Relaxed point defects in PdBe (Pnma)

Each is one defect in a periodic cell, named by the atoms that it adds and removes. Nearby atoms may have rearranged, and its site needn't be the most stable one. Unless it was free, the lattice is the bulk crystal's, which may come from another functional.

One Pd vacancy (Be48Pd47), relaxed in r2SCAN:
95
Lattice="-5.4711 0 9.05 0 0 -18.1 0 -10.8152 0" pbc="T T T"
Be -0.154 -8.158 -16.538
Be -0.222 -4.506 -16.487
Be -0.154 -0.855 -16.538
Pd -0.927 -8.12 -14.202
Pd -0.934 -4.506 -14.191
Pd -0.927 -0.892 -14.202
Be -2.935 -8.107 -12.932
Be -2.963 -4.506 -12.923
Be -2.935 -0.906 -12.932
Be -0.227 -8.112 -11.965
Be -0.196 -4.506 -11.969
Be -0.227 -0.901 -11.965
Pd -1.802 -9.914 -11.925
Pd -1.79 -6.299 -11.93
Pd -1.79 -2.714 -11.93
Pd -3.677 -8.103 -10.713
Pd -3.67 -4.506 -10.699
Pd -3.677 -0.91 -10.713
Be -2.572 -9.914 -9.735
Pd -0.967 -8.125 -9.652
Be -2.52 -6.315 -9.704
Pd -0.935 -4.506 -9.659
Be -2.52 -2.697 -9.704
Pd -0.967 -0.888 -9.652
Be -3.034 -8.15 -8.409
Pd -4.529 -6.326 -8.443
Be -2.928 -4.506 -8.391
Pd -4.529 -2.686 -8.443
Be -3.034 -0.862 -8.409
Pd -1.858 -9.914 -7.422
Be -0.217 -8.117 -7.444
Pd -1.801 -6.332 -7.397
Be -0.235 -4.506 -7.442
Pd -1.801 -2.681 -7.397
Be -0.217 -0.895 -7.444
Pd -3.666 -8.136 -6.178
Pd -3.673 -4.506 -6.186
Pd -3.666 -0.877 -6.178
Be -5.23 -9.914 -6.102
Be -5.241 -6.323 -6.143
Be -5.241 -2.69 -6.143
Be -2.505 -9.914 -5.167
Be -2.518 -6.308 -5.179
Be -2.518 -2.704 -5.179
Pd -0.94 -8.117 -5.13
Pd -0.944 -4.506 -5.136
Pd -0.94 -0.896 -5.13
Pd -4.526 -9.914 -3.896
Pd -4.53 -6.32 -3.918
Be -2.97 -4.506 -3.874
Pd -4.53 -2.692 -3.918
Be -2.933 -8.117 -3.845
Be -2.933 -0.896 -3.845
Be -0.212 -8.122 -2.898
Pd -1.795 -6.302 -2.872
Be -0.2 -4.506 -2.918
Pd -1.795 -2.711 -2.872
Be -0.212 -0.89 -2.898
Pd -1.775 -9.914 -2.844
Be -5.26 -9.914 -1.603
Pd -3.681 -8.112 -1.642
Be -5.264 -6.315 -1.599
Pd -3.672 -4.506 -1.647
Be -5.264 -2.697 -1.599
Pd -3.681 -0.901 -1.642
Be -2.515 -6.311 -0.651
Be -2.515 -2.702 -0.651
Be -2.512 -9.914 -0.641
Pd -0.924 -8.131 -0.597
Pd -0.931 -4.506 -0.6
Pd -0.924 -0.882 -0.597
Pd -4.534 -9.914 0.615
Pd -4.531 -6.313 0.611
Pd -4.531 -2.7 0.611
Be -2.942 -8.122 0.657
Be -2.937 -4.506 0.664
Be -2.942 -0.891 0.657
Pd -1.786 -6.326 1.648
Pd -1.786 -2.687 1.648
Pd -1.73 -9.914 1.652
Be -5.254 -9.914 2.927
Pd -3.673 -8.117 2.866
Be -5.258 -6.311 2.913
Pd -3.676 -4.506 2.864
Be -5.258 -2.702 2.913
Pd -3.673 -0.896 2.866
Be -2.522 -9.914 3.861
Be -2.52 -6.308 3.865
Be -2.52 -2.705 3.865
Pd -4.528 -9.914 5.146
Pd -4.531 -6.311 5.129
Pd -4.531 -2.701 5.129
Be -5.26 -6.312 7.445
Be -5.26 -2.7 7.445
Be -5.172 -9.914 7.551

One Be vacancy (Be47Pd48), relaxed in r2SCAN:
95
Lattice="-5.4711 0 9.05 0 0 -18.1 0 -10.8152 0" pbc="T T T"
Be -0.192 -8.182 -16.455
Be -0.218 -4.506 -16.486
Be -0.192 -0.831 -16.455
Pd -0.952 -8.172 -14.214
Pd -0.93 -4.506 -14.186
Pd -0.952 -0.84 -14.214
Be -2.942 -8.117 -12.928
Be -2.934 -4.506 -12.925
Be -2.942 -0.895 -12.928
Be -0.22 -8.119 -11.991
Be -0.213 -4.506 -11.967
Be -0.22 -0.893 -11.991
Pd -1.805 -9.914 -11.919
Pd -1.79 -6.311 -11.911
Pd -1.79 -2.701 -11.911
Pd -3.672 -8.101 -10.711
Pd -3.679 -4.506 -10.708
Pd -3.672 -0.912 -10.711
Be -2.534 -9.914 -9.7
Pd -0.942 -8.114 -9.666
Be -2.525 -6.31 -9.697
Pd -0.942 -4.506 -9.656
Be -2.525 -2.702 -9.697
Pd -0.942 -0.898 -9.666
Pd -4.53 -9.914 -8.458
Be -2.96 -8.119 -8.38
Pd -4.534 -6.325 -8.431
Be -2.97 -4.506 -8.401
Pd -4.534 -2.687 -8.431
Be -2.96 -0.893 -8.38
Pd -1.802 -9.914 -7.391
Be -0.221 -8.11 -7.445
Pd -1.794 -6.304 -7.399
Be -0.207 -4.506 -7.44
Pd -1.794 -2.709 -7.399
Be -0.221 -0.903 -7.445
Pd -3.675 -8.122 -6.16
Pd -3.682 -4.506 -6.182
Pd -3.675 -0.89 -6.16
Be -5.27 -6.343 -6.127
Be -5.27 -2.67 -6.127
Be -2.514 -9.914 -5.174
Be -2.539 -6.324 -5.193
Be -2.539 -2.689 -5.193
Pd -0.935 -8.109 -5.128
Pd -0.945 -4.506 -5.136
Pd -0.935 -0.903 -5.128
Pd -4.538 -9.914 -3.934
Be -2.967 -8.12 -3.873
Pd -4.537 -6.319 -3.921
Be -2.96 -4.506 -3.878
Pd -4.537 -2.694 -3.921
Be -2.967 -0.892 -3.873
Pd -1.797 -9.914 -2.864
Be -0.22 -8.108 -2.91
Pd -1.797 -6.31 -2.875
Be -0.218 -4.506 -2.922
Pd -1.797 -2.702 -2.875
Be -0.22 -0.905 -2.91
Pd -3.674 -8.109 -1.652
Pd -3.675 -4.506 -1.656
Pd -3.674 -0.904 -1.652
Be -5.243 -9.914 -1.637
Be -5.253 -6.312 -1.613
Be -5.253 -2.701 -1.613
Be -2.512 -6.306 -0.655
Be -2.512 -2.707 -0.655
Be -2.509 -9.914 -0.642
Pd -0.938 -8.112 -0.598
Pd -0.935 -4.506 -0.602
Pd -0.938 -0.901 -0.598
Pd -4.544 -9.914 0.597
Pd -4.529 -6.307 0.603
Pd -4.529 -2.706 0.603
Be -2.953 -8.119 0.657
Be -2.941 -4.506 0.663
Be -2.953 -0.893 0.657
Pd -1.78 -9.914 1.65
Pd -1.792 -6.326 1.65
Pd -1.792 -2.686 1.65
Be -5.256 -9.914 2.914
Pd -3.68 -8.107 2.869
Be -5.252 -6.306 2.917
Pd -3.662 -4.506 2.878
Be -5.252 -2.707 2.917
Pd -3.68 -0.906 2.869
Be -2.544 -9.914 3.854
Be -2.472 -6.33 3.877
Be -2.472 -2.682 3.877
Pd -4.541 -9.914 5.14
Pd -4.519 -6.308 5.13
Pd -4.519 -2.704 5.13
Be -5.258 -6.307 7.444
Be -5.258 -2.706 7.444
Be -5.246 -9.914 7.457
